Relaxed structures: GaAs0.5625Sb0.4375/In0.1875Ga0.8125As on GaAs(110)

Each layer is strained to the substrate's lattice, and an alloy is one quasirandom cell.

A superlattice of the two layers (As50Ga58In6Sb14), relaxed in r2SCAN:
128
Lattice="7.9917 0 0 0 11.302 0 0 0 33.2911" pbc="T T T"
As 1.997 4.241 1.029
As 5.995 4.242 1.004
Ga 0.003 5.645 1.041
Ga 3.993 5.633 1.026
As 1.997 9.88 1.008
Sb 6.001 9.871 1.032
Ga 0.098 0.074 1.052
Ga 3.905 0.067 1.067
As 0.035 1.489 3.029
Ga 5.986 2.806 2.978
As 3.957 7.01 3.038
Ga 2.006 8.459 2.999
As 3.963 1.469 3.081
Ga 2.007 2.906 3.092
As 0.038 7.012 3.076
Ga 5.985 8.335 3.114
Ga 0.003 0.169 5.057
Ga 0.111 5.668 5.115
Ga 3.89 5.703 5.08
Ga 3.987 0.252 5.218
As 2.02 4.205 5.18
Sb 5.978 4.21 5.177
Sb 2.016 9.92 5.175
Sb 5.97 9.927 5.166
Sb 0.012 1.444 7.329
Ga 2.064 2.983 7.342
Sb 0.039 7.017 7.348
Sb 3.96 7.028 7.328
Ga 6 8.552 7.342
As 3.954 1.475 7.381
Ga 5.898 2.903 7.451
Ga 1.995 8.657 7.454
Ga 0.104 0.057 9.531
Ga 3.904 0.132 9.48
As 2.012 4.216 9.487
As 5.976 4.226 9.498
Ga 0.005 5.581 9.523
Ga 3.987 5.607 9.513
As 2.021 9.926 9.517
Sb 5.983 9.906 9.533
As 0.032 1.501 11.475
As 3.964 1.479 11.535
Ga 5.983 2.803 11.471
As 0.038 6.998 11.52
As 3.959 7.01 11.489
Ga 2.011 8.445 11.47
Ga 2.009 2.901 11.565
Ga 5.984 8.327 11.601
Ga 7.99 0.146 13.463
Ga 3.895 5.701 13.517
Ga 3.993 0.223 13.644
Ga 0.105 5.674 13.578
Sb 2.014 9.912 13.643
As 2.024 4.206 13.666
Sb 5.973 4.21 13.672
Sb 5.975 9.91 13.671
Sb 0.009 1.431 15.706
Sb 3.976 7.055 15.734
As 3.978 1.376 15.843
Ga 2.098 2.903 15.801
Sb 0.022 7.088 15.768
Ga 5.884 2.846 15.92
Ga 5.979 8.62 15.925
Ga 2.015 8.662 15.94
Ga 3.99 0.032 17.976
As 2.017 3.992 18
As 5.886 9.817 18.038
In 0.001 11.291 18.049
As 5.975 4.006 18.056
In 0.007 5.572 18.051
In 3.989 5.615 18.074
As 2.103 9.824 18.067
As 3.999 1.347 20.08
Ga 2.02 2.764 20.107
Ga 5.971 2.771 20.145
As 7.99 7.111 20.146
Ga 2.016 8.482 20.125
Ga 5.975 8.492 20.11
As 7.989 1.433 20.197
As 3.998 7.092 20.195
As 2.009 4.229 22.095
As 5.983 4.234 22.122
Ga 0.002 5.648 22.112
Ga 3.995 5.636 22.132
As 1.995 9.896 22.123
As 5.997 9.898 22.111
Ga 0.002 11.287 22.132
Ga 3.995 11.276 22.108
As 0.001 1.432 24.069
As 3.995 1.352 24.133
Ga 2.014 2.787 24.095
Ga 5.977 2.785 24.111
As 0.003 7.101 24.076
As 3.996 7.077 24.077
Ga 2.013 8.479 24.116
Ga 5.982 8.475 24.099
As 1.998 4.021 26.199
As 5.995 4.023 26.21
In 0.002 5.637 26.223
In 3.996 5.636 26.238
As 2.085 9.77 26.204
As 5.909 9.773 26.177
In 0.001 11.294 26.229
Ga 3.996 11.269 26.192
As 3.998 1.327 28.264
Ga 2.019 2.758 28.283
Ga 5.973 2.767 28.295
Ga 2.017 8.494 28.299
Ga 5.98 8.501 28.266
As 7.99 1.418 28.397
As 0 7.123 28.356
As 4.001 7.093 28.388
As 2.007 4.224 30.251
As 5.986 4.224 30.272
Ga 0.007 5.627 30.292
Ga 3.991 5.629 30.329
As 1.998 9.895 30.306
As 5.995 9.895 30.268
Ga 3.995 11.293 30.323
Ga 0.003 11.294 30.361
Ga 5.997 8.398 32.191
As 0.016 1.439 32.327
As 3.982 1.436 32.316
Ga 5.995 2.83 32.296
Ga 1.998 2.856 32.283
As 0.015 7.02 32.301
As 3.982 7.034 32.313
Ga 1.996 8.464 32.288
